Relaxed structures from a DFT study of an In dangling bond (backed by two P and one O) near the interface of Al2O3 on In-terminated InP(001)

They can include metastable forms and reference structures, such as a clean host or a free molecule. Learned potentials proposed many of the starting structures, and made any amorphous part.

A reaction's end (Al58H3In56O98P48, net moment 1 μB), relaxed in HSE06:
263
Lattice="11.8136 0 0 0 11.8136 0 0.3338 0.4991 31.6408" pbc="T T T"
In 6.416 5.7 0.012
In 0.521 0.138 0.062
O 7.792 10.924 0.119
In 9.012 3.1 0.151
In 2.731 3.368 0.219
In 11.48 6.341 0.177
In 5.9 0.053 0.328
H 5.608 1.788 0.504
In 8.859 9.277 0.863
In 2.941 9.085 0.984
P 4.54 4.724 1.588
P 10.311 4.674 1.713
P 1.571 1.719 1.8
P 1.376 7.406 1.843
P 7.322 7.484 1.757
P 10.643 10.753 1.835
P 7.619 1.858 1.882
P 4.567 10.596 2.052
In 0.039 3.201 3.178
In 5.931 3.289 3.195
In 3.086 6.075 3.227
In 9.067 0.245 3.296
In 8.86 6.114 3.256
In 0.058 9.104 3.3
In 3.001 0.321 3.362
In 5.994 8.968 3.372
P 4.551 1.772 4.74
P 1.562 4.628 4.687
P 10.376 7.595 4.717
P 7.511 10.557 4.702
P 10.426 1.793 4.781
P 7.41 4.672 4.767
P 4.437 7.582 4.797
P 1.558 10.57 4.775
In 6.015 0.233 6.173
In 0.072 0.254 6.217
In 3.024 3.193 6.212
In 8.907 3.219 6.236
In 0.09 6.135 6.159
In 8.944 9.09 6.216
In 5.96 6.14 6.252
In 3.01 9.112 6.259
P 1.555 1.721 7.691
P 7.451 1.711 7.691
P 4.481 4.662 7.705
P 10.418 4.692 7.671
P 1.521 7.617 7.685
P 7.448 7.638 7.692
P 4.519 10.597 7.675
P 10.405 10.582 7.682
In 11.878 3.203 9.148
In 8.948 6.168 9.148
In 3.03 0.243 9.159
In 8.934 0.242 9.162
In 5.972 3.192 9.162
In 3.006 6.147 9.152
In 5.969 9.114 9.161
In 11.862 9.099 9.16
P 4.488 1.73 10.637
P 10.411 1.727 10.628
P 1.518 4.697 10.629
P 7.469 4.686 10.607
P 4.497 7.609 10.615
P 1.521 10.59 10.618
P 7.447 10.586 10.63
P 10.405 7.626 10.655
In 2.971 9.062 12.046
In 11.87 0.249 12.124
In 5.994 0.275 12.097
In 2.995 3.221 12.079
In 8.949 3.229 12.089
In 11.876 6.149 12.149
In 6.006 6.159 12.093
In 8.904 9.1 12.105
P 4.464 10.549 13.449
P 4.522 4.66 13.537
P 1.504 1.794 13.577
P 7.471 1.779 13.555
P 10.394 4.676 13.63
P 7.469 7.609 13.607
P 1.518 7.659 13.617
P 10.35 10.594 13.57
In 3.025 0.237 14.881
In 3.069 6.151 14.973
In 5.982 9.188 14.955
In 8.908 0.293 15.051
In 5.959 3.191 15.058
In 11.703 9.043 15.084
In 11.797 3.178 15.151
In 8.977 6.173 15.154
P 1.375 10.762 16.337
P 4.698 1.405 16.404
P 4.581 7.623 16.445
P 1.725 4.584 16.474
P 7.287 10.759 16.46
P 7.448 4.602 16.598
P 10.384 1.653 16.653
P 10.523 7.481 16.705
In 2.917 9.163 17.439
In 8.823 9.093 17.511
In 3.083 2.773 17.633
In 6.32 6.433 17.92
In 0.3 0.424 18.174
In 8.802 2.984 18.154
O 1.489 7.911 18.352
In 6.048 0.295 18.455
In 1.284 5.909 18.532
O 7.279 8.098 18.57
O 1.48 2.025 18.785
O 7.737 1.39 19.14
O 4.364 3.321 19.159
H 9.522 4.011 19.332
O 2.603 10.126 19.306
O 8.587 10.212 19.346
O 4.289 0.666 19.741
O 3.191 5.946 19.71
Al 1.24 8.901 19.777
O 5.588 10.23 19.78
O 5.917 5.874 19.923
Al 7.101 9.275 19.889
O 0.668 4.559 19.982
Al 4.503 4.811 20.012
O 11.365 9.326 19.993
O 11.477 11.778 20.081
Al 1.085 2.87 20.275
Al 10.053 10.632 20.315
Al 3.916 10.826 20.3
Al 4.343 2.215 20.745
O 11.874 7.024 20.769
Al 7.915 1.409 20.951
O 11.358 2.445 21.017
O 6.205 2.184 21.115
O 2.303 8.359 21.108
O 2.558 2.896 21.249
Al 2.998 6.8 21.233
O 9.475 0.438 21.334
Al 0.384 5.5 21.444
O 7.106 8.218 21.363
Al 6.14 6.705 21.519
Al 10.942 8.347 21.533
O 4.688 4.013 21.586
O 9.524 9.551 21.623
O 8.48 3.045 21.702
Al 11.311 0.77 21.79
O 3.145 10.664 21.985
Al 10.203 3.24 22.139
Al 6.66 3.656 22.128
O 4.487 6.861 22.137
O 7.248 11.949 22.126
O 2.063 5.612 22.192
O 4.235 1.173 22.338
O 10.842 4.881 22.4
O 1.18 0.889 22.544
O 6.866 5.427 22.525
Al 3.012 4.037 22.617
O 9.812 7.385 22.628
Al 2.132 9.275 22.635
Al 8.415 8.562 22.67
O 0.317 9.098 22.679
Al 5.905 1.057 22.809
Al 8.898 11.501 23.003
Al 2.808 12.147 22.98
O 10.791 11.462 23.218
O 10.907 2.3 23.462
O 6.44 2.659 23.57
Al 10.166 6.02 23.652
O 1.543 3.698 23.773
O 2.84 8.083 23.778
O 4.092 4.713 23.892
O 8.474 9.971 23.855
Al 0.952 2.018 23.954
Al 3.753 6.528 24.003
O 7.551 7.694 24.009
Al 11.736 10.236 23.993
O 8.751 1.092 24.157
Al 7.142 6.01 24.24
O 1.755 10.321 24.253
O 8.851 5.192 24.446
O 2.726 1.222 24.531
O 6.076 0.417 24.57
O 11.644 6.345 24.595
Al 7.253 1.72 24.802
Al 1.107 5.087 24.864
O 5.262 6.835 24.853
Al 10.207 1.634 25.107
Al 2.351 8.946 25.249
Al 8.116 8.946 25.286
O 11.993 1.403 25.411
Al 4.981 4.507 25.396
O 6.71 4.747 25.408
O 2.542 5.938 25.382
O 10.945 9.561 25.414
O 6.307 9.551 25.583
O 9.386 7.586 25.754
Al 8.441 4.131 25.903
Al 11.303 7.759 25.875
O 10.137 3.319 25.983
Al 6.024 11.229 26.038
Al 3.626 1.375 26.052
O 4.561 2.927 26.134
Al 5.363 8.148 26.061
O 7.76 2.496 26.235
O 0.97 4.278 26.447
O 1.19 8.299 26.376
O 3.679 8.723 26.362
O 9.671 0.464 26.498
O 4.51 11.796 26.727
O 8.54 9.719 26.893
Al 10.214 10.517 26.886
Al 0.688 0.967 26.997
O 4.442 5.296 26.999
Al 2.555 5.074 27.135
Al 11.35 3.589 27.244
O 11.034 6.545 27.209
Al 9.268 6.651 27.244
O 6.522 7.42 27.236
O 12.008 11.168 27.246
O 2.332 1.418 27.294
O 8.59 5.052 27.446
O 6.878 12.089 27.37
Al 8.366 1.287 27.586
Al 2.547 8.067 27.744
Al 4.75 3.625 27.893
O 11.49 1.994 28.046
O 1.871 6.412 28.107
O 3.004 3.77 28.335
Al 5.51 6.303 28.256
Al 7.624 8.867 28.256
O 10.763 9.435 28.427
O 4.106 7.513 28.531
Al 5.32 12.153 28.491
O 4.823 2.058 28.628
O 6.106 4.606 28.634
Al 12.031 6.135 28.566
O 6.041 9.634 28.591
O 8.511 2.675 28.747
O 8.8 7.491 28.668
O 11.627 4.43 28.819
Al 0.365 10.367 28.777
Al 3.006 1.911 28.923
Al 7.833 4.245 28.911
O 1.951 9.51 28.851
O 9.17 12.136 29.046
O 3.627 11.931 29.312
Al 10.623 1.227 29.422
Al 5.131 8.524 29.553
Al 9.975 8.412 29.683
O 11.427 7.111 29.822
O 8.433 9.562 29.784
O 6.064 7.061 29.936
O 11.759 11.714 29.906
O 6.375 11.952 29.947
Al 2.986 10.485 29.955
Al 7.994 11.231 29.997
O 1.696 2.146 30.137
Al 0.538 3.497 30.173
O 8.081 4.816 30.626
O 10.873 2.501 30.719
H 4.193 3.278 30.695
O 4.136 9.356 30.694
O 1.229 4.746 31.201
O 10.348 8.485 31.431
O 2.104 10.833 31.428
